Relaxed surfaces of Li3CuCd6 (P21/m)

Miller indices refer to the conventional cell with roughly a = 7.9 Å, b = 4.8 Å, c = 10.6 Å, beta = 111.1°. A slab's termination, or an adsorbate's site, needn't be the most stable one. Unless it was free, the lattice is the bulk crystal's, which may come from another functional.

A (11-4) slab (60 Cd, 10 Cu and 30 Li atoms), relaxed in r2SCAN+rVV10:
100
Lattice="9.0949 0 0 -3.6401 17.2875 0 0 0 23.9624" pbc="T T F"
Li 4.906 1.478 7.028
Li 1.456 12.129 6.996
Cd 3.813 14.126 7.073
Cd 0.76 5.024 7.195
Li 5.641 8.463 7.169
Li 4.757 4.521 7.294
Li 0.365 8.037 7.28
Cd -1.217 10.71 7.267
Cd 3.008 6.803 7.367
Cd 5.113 11.52 7.419
Cd -1.575 13.65 7.374
Li 1.016 15.182 7.434
Cd -1.141 17.169 7.372
Cd 7.347 3.022 7.523
Cd 2.959 9.631 7.529
Cd 3.453 17.022 7.601
Cd 2.399 2.733 7.674
Cu -3.26 15.761 7.689
Cd 7.213 5.935 7.803
Cu 0.199 1.101 8.089
Cd -1.55 8.486 9.392
Cd 0.804 10.212 9.352
Cd 1.134 17.235 9.441
Li 3.135 11.892 9.507
Cd 5.462 13.71 9.537
Li 2.642 4.893 9.56
Cd 4.955 6.475 9.57
Cd 0.377 13.085 9.606
Li -1.276 15.468 9.582
Cd 4.638 2.909 9.724
Cd 0.216 3.213 9.739
Cu 7.134 1.604 9.785
Li 2.423 7.876 9.94
Cd 4.824 9.454 9.907
Li -2.02 11.342 9.912
Cd 2.743 14.801 9.881
Li 2.097 1.07 10.041
Cd 0.095 6.125 10.007
Cd 5.208 16.678 10.08
Cu 6.85 4.396 10.181
Li 0.239 8.326 11.727
Cd -1.655 13.556 11.699
Cd 2.335 3.241 11.786
Cu 4.674 4.928 11.785
Cd 6.843 6.531 11.849
Cd 2.616 9.956 11.773
Cd 5.056 11.824 11.808
Li 0.676 15.264 11.764
Li 0.045 11.201 11.947
Cd 3.012 17.065 11.857
Li -0.116 1.465 12.015
Cd 2.181 6.136 12.114
Cd 2.373 12.889 12.105
Cd 3.968 0.843 12.154
Cd 6.408 2.71 12.189
Li -0.31 4.34 12.235
Cu 4.35 7.738 12.177
Cd 6.689 9.426 12.176
Li 4.708 14.69 12.199
Cd -2.055 16.398 12.263
Cu 2.174 8.271 13.781
Li -2.168 11.597 13.921
Cd 0.177 13.276 13.882
Li 6.601 4.79 14.023
Cd -0.165 6.542 13.955
Li 1.949 1.325 14.05
Cd 4.2 3.212 14.055
Cd 2.642 15.153 14.081
Cd -0.287 9.454 14.223
Cd 4.386 9.757 14.238
Cu 1.89 11.062 14.178
Cd 4.069 6.191 14.392
Li 6.382 7.773 14.403
Li -2.434 14.486 14.38
Cd -0.078 16.243 14.425
Cd 5.007 16.869 14.356
Li 5.89 0.774 14.455
Cd 4.251 12.719 14.521
Cd 8.22 2.455 14.61
Cd 1.48 4.181 14.57
Cu -0.269 11.565 15.874
Cd 1.812 6.732 16.16
Cd 6.625 9.933 16.288
Cu -0.45 14.193 16.273
Cd 6.066 3.035 16.433
Cd 1.678 9.645 16.439
Cd 1.932 12.932 16.361
Cd 3.911 1.146 16.543
Li 4.369 14.772 16.528
Cd 6.016 5.864 16.595
Cd -2.57 12.785 16.591
Cd -2.136 16.304 16.588
Cd 1.147 1.956 16.695
Li -0.436 4.63 16.682
Li 4.268 8.145 16.668
Li 3.384 4.203 16.794
Cd -0.831 7.642 16.768
Li 4.119 11.188 16.934
Cd 1.571 15.828 16.89
Li 7.569 0.538 16.966

A (31-2) slab (60 Cd, 10 Cu and 30 Li atoms), relaxed in r2SCAN+rVV10:
100
Lattice="11.6214 0 0 3.044 13.6454 0 0 0 23.8513" pbc="T T F"
Li 3.719 7.886 6.97
Li 14.285 13.452 7.013
Cd 6.998 3.722 7.087
Cd 9.648 5.024 7.148
Li 12.579 9.488 7.235
Li 9.069 10.6 7.165
Cd 6.197 9.463 7.326
Li 6.321 12.295 7.287
Cd 5.877 0.062 7.399
Cd 2.307 1.385 7.367
Cd 8.728 1.403 7.432
Li 7.313 6.664 7.449
Cd 11.52 12.204 7.358
Cd 11.399 2.742 7.549
Cd 12.816 6.543 7.463
Cu 4.636 2.497 7.624
Cd 4.555 5.2 7.615
Cd 3.64 10.688 7.619
Cd 10.252 7.843 7.694
Cu 2.213 4.001 8.021
Cd 4.345 12.926 9.318
Cd 5.229 7.446 9.393
Cd 8.011 8.785 9.436
Li 13.338 11.534 9.443
Li 4.012 0.629 9.52
Cd 6.593 2.006 9.537
Li 9.176 3.394 9.494
Cd 10.87 10.179 9.526
Cd 11.825 4.838 9.611
Cu 2.699 6.015 9.613
Cd 2.607 8.826 9.652
Cd 8.246 11.688 9.738
Cd 10.384 0.699 9.802
Li 1.374 2.153 9.935
Cd 6.728 4.91 9.939
Li 10.733 13.054 9.931
Cd 3.927 3.465 9.986
Cd 9.326 6.252 9.978
Li 5.517 10.278 10.019
Cu 11.863 7.588 10.11
Li 8.377 1.523 11.709
Cd 10.947 2.932 11.656
Cd 4.571 5.688 11.719
Cu 12.406 9.697 11.711
Cd 3.334 10.994 11.66
Cd 6.069 12.47 11.651
Cd 5.814 0.171 11.795
Li 1.96 4.331 11.774
Li 7.239 7.126 11.776
Cd 9.973 8.498 11.848
Cd 12.505 12.485 12.003
Li 0.574 0.211 12.075
Cd 3.242 1.65 12.132
Li 5.853 3.006 12.077
Li 11.057 5.814 12.142
Cd 1.998 7.166 12.057
Cu 10.072 11.286 12.141
Cd 8.487 4.405 12.195
Cd 4.788 8.513 12.2
Cd 7.522 9.988 12.191
Cu 10.615 13.395 13.741
Li 5.34 10.705 13.832
Cd 10.108 1.085 13.874
Cd 1.085 2.427 13.912
Cd 3.886 3.872 13.866
Li 6.438 5.184 13.916
Li 11.745 7.929 13.92
Cd 9.05 6.638 14.05
Cd 2.61 9.295 14.113
Cu 5.113 1.322 14.238
Cd 7.609 2.499 14.241
Cd 8.25 12.156 14.2
Cd 1.22 5.331 14.314
Li 3.801 6.708 14.332
Cd 11.608 10.803 14.325
Li 10.258 3.943 14.358
Li 9.14 9.449 14.409
Cd 2.846 12.198 14.415
Cd 6.511 8.057 14.533
Cd 5.628 13.537 14.458
Cu 5.599 3.336 15.83
Cd 3.258 2.137 16.236
Cu 3.176 4.84 16.227
Cd 7.216 10.295 16.232
Cd 12.226 13.14 16.157
Cd 8.035 4.595 16.302
Li 0.5 0.674 16.402
Cd 6.618 0.795 16.388
Cd 10.707 5.934 16.419
Cd 5.506 5.952 16.484
Cd 1.935 7.275 16.453
Cd 10.958 8.778 16.493
Cd 4.659 11.52 16.526
Li 4.536 8.688 16.564
Li 9.899 11.495 16.617
Cd 9.787 2.313 16.703
Li 13.409 10.383 16.686
Cd 0.814 3.615 16.764
Li 8.193 7.53 16.839
Li 7.137 13.097 16.881

A (101) slab (36 Cd, 6 Cu and 18 Li atoms), relaxed in r2SCAN+rVV10:
60
Lattice="4.7044 0 0 0 14.9037 0 0 0 28.0284" pbc="T T F"
Li 3.528 10.681 7.014
Li 3.528 1.516 7.096
Li 3.528 7.448 7.129
Cd 3.528 4.524 7.362
Cu 3.528 13.531 7.641
Cd 1.176 0.028 7.784
Cd 1.176 12.068 7.811
Cd 1.176 9.095 7.919
Cd 1.176 2.986 8.1
Cd 1.176 6.072 8.139
Cd 3.528 8.948 9.643
Cd 3.528 11.91 9.722
Cd 3.528 0.167 9.798
Cd 3.528 3.072 10.062
Cd 3.528 6.02 10.091
Li 1.176 1.537 10.565
Cu 1.176 4.511 10.597
Li 1.176 7.591 10.591
Li 1.176 10.527 10.614
Cd 1.176 13.487 10.68
Cu 3.528 4.521 12.338
Cd 3.528 10.386 12.268
Li 3.528 1.484 12.372
Li 3.528 7.537 12.437
Li 3.528 13.363 12.383
Cd 1.176 3.06 12.921
Cd 1.176 5.982 12.877
Cd 1.176 0.074 13.167
Cd 1.176 8.939 13.249
Cd 1.176 11.912 13.273
Cd 3.528 2.992 14.755
Cd 3.528 5.965 14.779
Cd 3.528 14.83 14.861
Cd 3.528 11.843 15.107
Cd 3.528 8.922 15.151
Li 1.176 1.54 15.646
Li 1.176 7.366 15.592
Cu 1.176 10.383 15.69
Li 1.176 13.42 15.657
Cd 1.176 4.518 15.761
Cd 3.528 1.417 17.348
Li 3.528 4.377 17.415
Li 3.528 7.313 17.438
Cu 3.528 10.392 17.431
Li 3.528 13.367 17.464
Cd 1.176 8.884 17.937
Cd 1.176 11.832 17.967
Cd 1.176 14.736 18.23
Cd 1.176 2.994 18.307
Cd 1.176 5.956 18.386
Cd 3.528 8.832 19.889
Cd 3.528 11.918 19.928
Cd 3.528 5.809 20.109
Cd 3.528 2.836 20.217
Cd 3.528 14.876 20.245
Cu 1.176 1.373 20.387
Cd 1.176 10.38 20.666
Li 1.176 7.455 20.9
Li 1.176 13.388 20.932
Li 1.176 4.223 21.015

A (010) slab (36 Cd, 6 Cu and 18 Li atoms), relaxed in r2SCAN+rVV10:
60
Lattice="7.7837 0 0 -3.5072 9.7281 0 0 0 26.141" pbc="T T F"
Li 1.082 3.649 6.903
Li 4.347 7.384 6.942
Cd 3.328 1.645 7.025
Li 2.016 9.522 7.028
Cd 0.579 0.727 7.053
Cd 6.148 2.767 7.123
Cd 1.414 6.402 7.114
Cd -0.786 8.286 7.064
Cd 3.927 4.623 7.154
Cu -1.266 5.459 7.495
Cd 3.753 9.015 9.402
Li 2.245 0.231 9.524
Cd 5.021 1.395 9.529
Li -0.064 2.235 9.465
Cd 2.688 3.254 9.513
Li 3.127 6.091 9.489
Cd 0.984 8.138 9.5
Cu 5.456 4.239 9.596
Cd 0.303 4.999 9.613
Cd -1.948 6.963 9.599
Cd 0.48 0.684 11.847
Cd 3.268 1.59 11.891
Cd 6.214 2.803 11.893
Li 1.156 3.612 11.917
Cd 3.967 4.715 11.893
Cu -1.225 5.483 11.924
Cd 1.525 6.425 11.886
Li 4.283 7.521 11.885
Cd -0.77 8.327 11.91
Li 2.035 9.473 11.887
Cd 5.047 1.401 14.231
Cu 5.502 4.245 14.217
Cd 0.309 5.013 14.248
Li 3.121 6.116 14.224
Cd -1.938 6.925 14.248
Cd 1.008 8.138 14.25
Li 2.241 0.255 14.254
Li -0.006 2.207 14.256
Cd 2.751 3.303 14.255
Cd 3.796 9.045 14.294
Cd 6.224 2.765 16.542
Cd 3.974 4.729 16.528
Cu -1.179 5.489 16.545
Cd 3.293 1.59 16.641
Cd 1.588 6.474 16.628
Cd -0.744 8.333 16.612
Li 2.032 9.497 16.617
Cd 0.523 0.713 16.739
Li 1.15 3.638 16.652
Li 4.341 7.493 16.676
Cu 5.543 4.269 18.646
Cd 2.863 3.326 19.027
Cd 0.35 5.105 18.987
Cd -1.872 6.961 19.018
Li 2.26 0.206 19.113
Cd 5.062 1.442 19.078
Cd 0.949 8.083 19.116
Cd 3.697 9.001 19.088
Li -0.07 2.344 19.199
Li 3.195 6.079 19.238

A (111) slab (36 Cd, 6 Cu and 18 Li atoms), relaxed in r2SCAN+rVV10:
60
Lattice="9.0949 0 0 -0.5681 11.3466 0 0 0 24.3328" pbc="T T F"
Li 4.037 5.919 7.144
Li 0.476 10.026 7.139
Li 6.262 3.394 7.22
Cd 8.131 1.138 7.463
Cu 2.203 7.911 8.024
Cd 5.369 0.871 8.221
Cd 3.541 3.207 8.328
Cd 6.919 9.855 8.41
Cd 1.647 5.419 8.595
Cd -0.311 7.596 8.585
Cd 2.76 10.294 8.821
Cd 1.494 1.2 8.905
Cd 6.592 5.787 8.877
Cd 4.655 8.017 8.88
Cd 8.597 3.595 8.959
Li 0.166 9.943 10.133
Cd 5.916 3.182 10.166
Li 4.022 5.495 10.173
Li 7.848 1.005 10.332
Cu 1.952 7.552 10.41
Li 3.766 1.236 10.699
Li 1.8 3.482 10.664
Cu -0.147 5.788 10.699
Li 6.921 8.073 10.667
Cd 5.133 10.415 10.688
Cd 2.417 9.947 11.775
Cd 1.08 0.976 11.883
Cd 4.379 7.715 11.89
Cd 8.436 3.383 12.017
Cd 6.474 5.636 11.961
Cd 0.091 7.963 12.316
Cd 4.147 3.632 12.442
Cd 2.053 5.711 12.372
Cd 7.447 10.371 12.449
Cd 6.11 1.4 12.558
Cd 3.394 0.932 13.645
Cu 8.673 5.558 13.634
Li 4.761 10.111 13.634
Li 1.606 3.274 13.666
Li 6.727 7.865 13.669
Cu 6.574 3.795 13.922
Li 0.679 10.341 14.001
Li 8.36 1.404 14.2
Li 4.505 5.852 14.16
Cd 2.61 8.165 14.166
Cd -0.07 7.752 15.374
Cd 7.033 10.147 15.428
Cd 5.767 1.052 15.512
Cd 3.872 3.329 15.452
Cd 1.935 5.559 15.456
Cd 8.838 3.751 15.748
Cd 6.88 5.928 15.737
Cd 1.608 1.492 15.923
Cd 4.985 8.139 16.005
Cd 3.157 10.476 16.112
Cu 6.324 3.436 16.309
Cd 0.396 10.209 16.869
Li 2.265 7.952 17.113
Li 8.051 1.321 17.194
Li 4.489 5.427 17.189

A (120) slab (60 Cd, 10 Cu and 30 Li atoms), relaxed in r2SCAN+rVV10:
100
Lattice="10.341 0 0 -5.0613 15.3819 0 0 0 25.6105" pbc="T T F"
Cd 8.278 2.541 7.433
Cd 2.595 10.467 7.382
Li -0.511 9.278 7.491
Li 3.23 15.126 7.491
Li 0.83 1.49 7.57
Cd 5.121 8.94 7.781
Cd 5.894 1.092 8.029
Cd 2.188 7.745 7.969
Li 4.905 6.282 8.236
Cd -0.486 6.583 8.429
Cd -1.669 15.205 8.433
Cd -4.404 14.103 8.544
Cu 7.366 7.704 8.604
Li -1.899 12.463 8.708
Cu 0.705 13.914 8.677
Cd 7.397 5.079 8.793
Li 2.179 5.035 8.862
Cd 3.206 12.825 8.922
Cd 4.883 3.579 9.328
Cd -0.262 3.724 9.331
Cd 0.559 11.325 9.324
Cd 5.773 11.343 9.302
Cd 2.342 2.261 9.842
Cd -1.967 9.842 9.979
Li 7.345 2.474 10.061
Li 3.3 9.995 10.085
Cd 9.9 0.919 10.175
Li 0.562 8.601 10.265
Cu 4.792 1.057 10.587
Cd 2.178 15.124 10.636
Cd 3.183 7.25 10.704
Cd 5.862 8.471 10.682
Cu -2.002 7.201 10.813
Li -2.94 15.02 10.896
Li 5.72 5.714 11.112
Cd -0.446 13.734 11.108
Cd 0.48 5.933 11.198
Li 4.779 13.595 11.277
Cd 3.095 4.505 11.615
Cd -2.889 12.213 11.629
Cd 8.241 4.536 11.7
Cd 2.21 12.18 11.657
Li 0.556 3.132 12.123
Li -0.404 10.956 12.106
Cd 4.907 10.817 12.218
Cd 5.788 2.962 12.325
Li 8.364 1.716 12.51
Cd 2.139 9.426 12.585
Cd 3.15 1.628 12.714
Cu -2.908 9.565 12.69
Cu 5.548 0.284 12.92
Cd -0.511 8.221 12.896
Cd 0.501 0.423 13.026
Li 4.617 8.133 13.101
Cd 7.193 6.887 13.286
Cd 3.012 14.414 13.392
Li 2.083 6.717 13.488
Li -2.018 14.275 13.504
Cd 4.74 5.313 13.911
Cd -0.456 5.344 13.996
Cd 0.467 13.018 13.981
Cd 5.71 13.051 13.953
Li 3.141 11.636 14.334
Cd 2.16 3.916 14.413
Li 7.261 4.135 14.499
Cd -1.975 11.497 14.503
Li 0.519 10.211 14.714
Cu 4.642 2.648 14.797
Cd 7.118 1.378 14.929
Cd -0.543 2.599 14.906
Cu -2.152 8.792 15.024
Cd 5.741 10.107 14.974
Li 2.078 1.248 15.346
Cd 3.08 8.93 15.435
Li 5.636 7.376 15.549
Li 4.619 15.236 15.526
Cd 4.607 0.008 15.631
Cd 0.298 7.588 15.769
Cd 2.902 6.125 16.28
Cd 8.098 6.271 16.282
Cd -2.98 13.906 16.286
Cd 2.147 13.888 16.308
Li 0.461 4.814 16.749
Cd 4.714 12.406 16.688
Cd 5.583 4.77 16.817
Cu -3.127 11.317 16.933
Li -0.523 12.768 16.902
Cu 5.615 2.145 17.006
Cd 1.982 11.128 17.067
Cd 3.126 3.266 17.182
Cd -0.752 10.026 17.178
Li 8.075 3.567 17.375
Cd 0.451 2.104 17.641
Cd 7.087 8.757 17.582
Cd 7.859 0.91 17.829
Li 1.81 8.359 18.041
Li 3.15 0.571 18.119
Li 4.689 10.105 18.12
Cd 4.703 7.309 18.178
Cd 5.324 14.764 18.229

A (10-2) slab (36 Cd, 6 Cu and 18 Li atoms), relaxed in r2SCAN+rVV10:
60
Lattice="4.7044 0 0 0 15.4948 0 0 0 28.3586" pbc="T T F"
Li 3.528 6.035 7.119
Cd 3.528 14.609 7.376
Li 1.176 8.033 7.474
Cd 1.176 0.782 7.715
Li 3.528 11.4 7.841
Cd 3.528 3.17 8.15
Cd 1.176 4.955 8.284
Cd 1.176 13.102 8.325
Cd 3.528 8.646 8.919
Cd 1.176 10.342 9.333
Cu 3.528 0.884 9.469
Cu 1.176 2.471 9.726
Cd 3.528 5.928 10.005
Cd 3.528 13.588 10.161
Li 1.176 7.591 10.422
Cd 1.176 15.375 10.553
Li 3.528 10.816 10.969
Cd 3.528 2.965 11.143
Cd 1.176 4.717 11.328
Li 1.176 12.577 11.396
Cd 3.528 8.221 12.006
Li 3.528 0.217 12.145
Li 1.176 1.962 12.447
Cd 1.176 9.954 12.426
Li 3.528 5.326 12.959
Cd 3.528 12.802 13.013
Cd 1.176 6.942 13.311
Cd 1.176 14.613 13.422
Cd 3.528 2.545 14.052
Cu 3.528 10.334 14.052
Cd 1.176 4.21 14.307
Cu 1.176 11.917 14.307
Cd 3.528 7.638 14.936
Cd 3.528 15.309 15.047
Cd 1.176 9.448 15.346
Li 1.176 1.429 15.4
Li 3.528 4.794 15.911
Cd 3.528 12.296 15.933
Li 1.176 6.539 16.214
Cd 1.176 14.029 16.352
Cd 3.528 2.038 17.031
Li 3.528 9.674 16.962
Cd 1.176 3.79 17.215
Li 1.176 11.435 17.39
Cd 3.528 6.875 17.805
Li 3.528 14.66 17.936
Cd 1.176 8.662 18.197
Cd 1.176 0.828 18.354
Cu 3.528 4.285 18.632
Cu 1.176 5.871 18.89
Cd 3.528 11.908 19.026
Cd 1.176 13.605 19.44
Cd 3.528 9.149 20.034
Cd 3.528 1.801 20.075
Cd 1.176 3.586 20.208
Li 1.176 10.85 20.518
Cd 3.528 5.974 20.644
Li 3.528 14.218 20.884
Cd 1.176 7.641 20.983
Li 1.176 0.721 21.24

A (212) slab (60 Cd, 10 Cu and 30 Li atoms), relaxed in r2SCAN+rVV10:
100
Lattice="12.2112 0 0 5.014 13.0508 0 0 0 24.1644" pbc="T T F"
Li 5.598 1.185 7.214
Cd 10.947 2.573 7.249
Cd 0.078 0.054 7.292
Li 2.877 6.533 7.327
Li 13.383 9.465 7.269
Cd 9.684 5.269 7.38
Cd 4.092 3.872 7.51
Cd 6.74 10.59 7.518
Cd 13.419 4.127 7.579
Li 6.667 5.466 7.636
Cd 8.204 7.929 7.561
Cd 2.708 1.358 7.697
Li 8.227 2.729 7.706
Cd 12.127 6.818 7.785
Cd 5.353 8.1 7.78
Li 16.116 10.684 7.858
Cd 10.668 9.361 7.999
Cu 11.87 11.725 7.954
Cd 9.244 11.879 8.04
Cu 9.67 0.222 8.095
Cd 7.37 0.698 9.476
Cd 6.015 3.259 9.517
Cd 13.85 11.116 9.535
Cd 15.318 8.565 9.562
Li 6.964 12.448 9.637
Cd 12.865 2.037 9.706
Li 11.426 4.575 9.659
Cd 4.621 5.948 9.669
Li 9.924 7.188 9.673
Cu 8.462 9.784 9.732
Li 4.544 0.833 10.027
Cd 9.923 2.116 10.037
Cd 8.433 4.77 9.995
Cd 13.905 6.022 10.008
Li 12.502 8.67 10.087
Cd 16.44 12.509 10.125
Li 3.089 3.495 10.197
Cu 10.931 11.133 10.164
Cd 7.134 7.407 10.384
Cd 5.722 9.957 10.37
Cd 8.712 11.659 11.681
Li 7.731 2.526 11.826
Li 6.287 5.145 11.8
Cu 4.787 7.786 11.824
Cd 10.15 9.054 11.756
Li 15.554 10.419 11.794
Cd 2.372 1.256 11.937
Cd 11.731 6.576 11.908
Cd 14.229 13.006 11.943
Cd 13.175 3.956 12.032
Cd 6.285 0.042 12.133
Cd 4.878 2.742 12.228
Cd 10.246 4.043 12.221
Li 11.73 1.472 12.338
Cu 7.477 9.263 12.34
Cd 12.743 10.473 12.256
Li 8.92 6.63 12.37
Cd 14.325 7.995 12.408
Li 5.977 11.903 12.365
Cd 3.552 5.39 12.483
Cd 6.542 7.092 13.794
Cd 5.129 9.641 13.78
Li 4.16 0.503 13.967
Cd 8.035 4.54 14.039
Cu 13.543 5.916 14.001
Cd 9.538 1.881 14.127
Li 2.706 3.165 14.137
Li 11.973 8.379 14.078
Cd 10.57 11.027 14.156
Cd 16.041 12.279 14.17
Cu 3.801 7.265 14.432
Cd 6.596 1.961 14.458
Li 5.3 4.601 14.527
Li 14.551 9.86 14.492
Cd 7.642 11.101 14.496
Li 13.048 12.474 14.506
Cd 1.234 0.739 14.647
Cd 10.625 5.933 14.63
Cd 9.157 8.483 14.602
Cd 12.091 3.3 14.688
Cu 9.791 3.776 16.07
Cd 3.02 5.17 16.124
Cu 12.605 5.324 16.211
Cd 13.806 7.688 16.166
Li 8.359 6.364 16.307
Cd 6.911 8.949 16.384
Cd 12.347 10.231 16.38
Li 11.234 1.269 16.458
Cd 4.542 2.64 16.468
Li 5.596 11.582 16.529
Cd 5.524 6.459 16.647
Cd 4.059 9.12 16.603
Cd 11.055 12.922 16.585
Cd 3.157 0.126 16.655
Li 9.387 10.516 16.838
Cd 14.791 11.78 16.784
Cd 8.513 1.425 16.915
Cd 7.171 3.944 16.872
Li 11.092 7.583 16.895
Li 1.652 2.813 16.95

A (011) slab (36 Cd, 6 Cu and 18 Li atoms), relaxed in r2SCAN+rVV10:
60
Lattice="7.7837 0 0 -3.5072 10.8059 0 0 0 27.973" pbc="T T F"
Cd 5.19 5.576 7.417
Li 0.23 5.902 7.489
Cd 2.898 7.012 8.216
Li 5.73 2.71 8.466
Cd 0.416 8.438 8.793
Li 3.325 9.613 8.802
Cu -2.23 7.718 8.925
Cd 0.681 3.464 9.147
Cd 3.388 4.239 9.303
Cd -1.723 10.24 9.49
Cd 4.599 0.309 9.961
Cd -1.408 5.274 10.125
Li 1.281 6.064 10.3
Cd 7.37 1.114 10.369
Li 2.344 1.911 10.884
Cd 4.097 6.876 10.995
Cu -1.027 7.737 11.126
Cd 5.089 2.904 11.362
Cd 1.726 8.56 11.509
Li 4.443 9.483 11.803
Li -0.027 3.577 11.913
Cd 2.739 4.544 12.238
Cd -0.643 10.186 12.308
Li 5.637 0.402 12.803
Cu 5.478 5.287 12.823
Cd 0.319 6.122 12.934
Cd 0.561 1.153 13.241
Li 3.102 7.023 13.517
Cd 3.335 1.998 13.608
Cd -1.967 7.838 13.724
Cd 6.244 2.968 14.249
Cd 0.941 8.808 14.365
Li 1.174 3.783 14.456
Cd 3.716 9.653 14.732
Cd 3.958 4.684 15.039
Cu -1.201 5.519 15.15
Li -1.36 10.404 15.17
Cd 4.919 0.62 15.665
Cd 1.538 6.262 15.735
Li 4.304 7.229 16.06
Li -0.167 1.323 16.17
Cd 2.551 2.246 16.464
Cd -0.812 7.902 16.611
Cu 5.304 3.069 16.847
Cd 0.179 3.93 16.978
Li 1.932 8.895 17.089
Cd -3.094 9.692 17.604
Li 2.996 4.742 17.673
Cd 5.685 5.532 17.848
Cd -0.322 10.497 18.012
Cd 5.999 0.566 18.483
Cd 0.889 6.567 18.67
Cd 3.595 7.341 18.826
Cu 6.506 3.088 19.048
Li 0.952 1.193 19.171
Cd 3.861 2.368 19.18
Li -1.453 8.096 19.507
Cd 1.378 3.794 19.757
Li 4.047 4.904 20.484
Cd -0.913 5.23 20.556

A (001) slab (24 Cd, 4 Cu and 12 Li atoms), relaxed in r2SCAN+rVV10 with the first 21 atoms held:
40
Lattice="4.7044 0 0 0 7.7837 0 0 0 33.1165" pbc="T T F"
Li 3.528 1.161 11.521
Cu 1.176 5.474 12.111
Cd 3.528 3.994 12.599
Cd 1.176 0.283 12.895
Cu 3.528 6.587 13.383
Li 1.176 3.115 13.973
Cd 3.528 1.518 14.309
Cd 1.176 5.839 14.795
Li 3.528 4.282 15.38
Cd 1.176 1.007 16.023
Cd 3.528 6.995 16.198
Cd 1.176 3.771 16.918
Li 3.528 2.027 17.375
Li 1.176 6.526 17.847
Cd 3.528 4.782 18.304
Cd 1.176 1.558 19.024
Cd 3.528 7.546 19.2
Li 1.176 4.271 19.843
Cd 3.528 2.715 20.428
Cd 1.176 7.035 20.914
Li 3.528 5.438 21.249
Cd 1.176 7.184 7.439
Li 3.528 5.443 7.619
Li 1.176 2.374 7.988
Cd 3.528 0.576 8.508
Cd 1.176 4.992 9.311
Cd 3.528 3.244 9.476
Li 1.176 0.033 10.166
Cd 3.528 6.241 10.687
Cd 1.176 2.747 11.206
Cu 1.176 1.928 21.848
Cd 3.528 0.525 22.471
Cd 1.176 4.516 22.59
Cu 3.528 3.149 23.015
Li 1.176 7.318 23.692
Cd 3.528 5.786 24.043
Cd 1.176 2.193 24.536
Li 3.528 0.477 25.516
Cd 1.176 5.154 25.7
Cd 3.528 3.414 25.762

A (012) slab (48 Cd, 8 Cu and 24 Li atoms), relaxed in r2SCAN+rVV10:
80
Lattice="7.7837 0 0 -3.5072 13.5338 0 0 0 27.8921" pbc="T T F"
Li 3.279 13.323 7.076
Cd 4.952 7.139 7.606
Li 5.491 4.081 7.721
Li -0.116 7.782 7.788
Cd 1.807 0.151 7.864
Cd 4.2 10.63 8.012
Cd 4.601 1.191 8.468
Cd 0.481 4.711 8.537
Cd 2.629 8.268 8.72
Cd 1.495 11.781 8.824
Cd -0.414 1.984 8.893
Cu -1.209 11.204 8.883
Cd 3.201 5.353 9.04
Li 2.339 2.631 9.581
Cu -2.295 8.869 9.581
Li 4.263 12.74 9.801
Cd 0.308 9.354 10.012
Cd -1.524 6.175 10.083
Cd 5.05 3.507 10.522
Cd -0.655 13.365 10.528
Li 1.17 6.764 10.587
Li 3.163 10.122 10.746
Li 5.618 0.706 11.189
Li 0.01 4.038 11.214
Cd 3.982 7.452 11.376
Cd -1.94 10.783 11.412
Cd 0.526 1.353 11.692
Cd 2.75 4.849 11.968
Cu -1.219 8.067 11.978
Cd 1.038 11.563 11.965
Cd 3.279 2.046 12.414
Cd 1.559 8.695 12.597
Cd 3.739 12.287 12.642
Cu 5.459 5.508 12.72
Cd 0.284 6.049 13.195
Cd 6.193 2.871 13.253
Li -1.278 12.941 13.315
Li 4.33 9.413 13.371
Li 1.15 3.446 13.886
Cd -0.714 10.052 13.922
Cd 4.991 0.212 13.97
Li 3.127 6.817 14.006
Li -0.053 0.85 14.521
Cd 5.867 7.392 14.639
Li 2.048 10.856 14.577
Cd 3.992 4.215 14.697
Cu -1.182 4.755 15.172
Cd 2.717 1.568 15.295
Cd -2.97 11.51 15.25
Cd 0.998 8.217 15.478
Cu 5.495 2.196 15.914
Cd 1.527 5.414 15.924
Cd -0.268 12.234 15.927
Cd 3.751 8.911 16.2
Cd 0.295 2.811 16.516
Cd 2.71 13.014 16.48
Li 4.266 6.226 16.678
Li -1.341 9.558 16.703
Li 1.114 0.141 17.146
Li 3.107 3.499 17.306
Cd -0.773 6.757 17.37
Cd 1.424 10.432 17.364
Cd 5.801 4.088 17.809
Cd 3.969 0.909 17.88
Li 4.291 11.057 18.091
Cu 6.571 1.395 18.311
Li 1.937 7.632 18.311
Cd 1.075 4.91 18.852
Cd 4.69 8.279 18.999
Cu 1.978 12.592 19.009
Cd -0.726 12.016 19.068
Cd 1.648 1.995 19.172
Cd 3.796 5.552 19.355
Cd -0.324 9.072 19.424
Cd 4.353 13.167 19.88
Cd 2.469 10.112 20.028
Li 4.393 2.481 20.104
Li -1.214 6.182 20.171
Cd -0.675 3.124 20.286
Li -2.509 10.474 20.816
